Relaxed structures from a DFT study of TaSi2 (P6422)

They can include metastable forms and reference structures, such as a clean host or a free molecule. Learned potentials proposed many of the starting structures, and made any amorphous part.

A crystal (TaSi2), relaxed in rev-vdW-DF2:
{"group": "P6_422", "cell": {"a": 4.8, "c": 6.586}, "sites": [["Si", "6i", 0.1592, 0.3185, 0], ["Ta", "3c", 0, 0.5, "1/3"]]}

A crystal (TaSi2), relaxed in r2SCAN+rVV10:
{"group": "P6_422", "cell": {"a": 4.767, "c": 6.548}, "sites": [["Si", "6i", 0.1585, 0.3169, 0], ["Ta", "3c", 0, 0.5, "1/3"]]}

A crystal (TaSi2), relaxed in optB88-vdW:
{"group": "P6_422", "cell": {"a": 4.826, "c": 6.599}, "sites": [["Si", "6i", 0.1591, 0.3182, 0], ["Ta", "3c", 0, 0.5, "1/3"]]}

A crystal (TaSi2), relaxed in RPBE:
{"group": "P6_422", "cell": {"a": 4.828, "c": 6.626}, "sites": [["Si", "6i", 0.1589, 0.3177, 0], ["Ta", "3c", 0, 0.5, "1/3"]]}
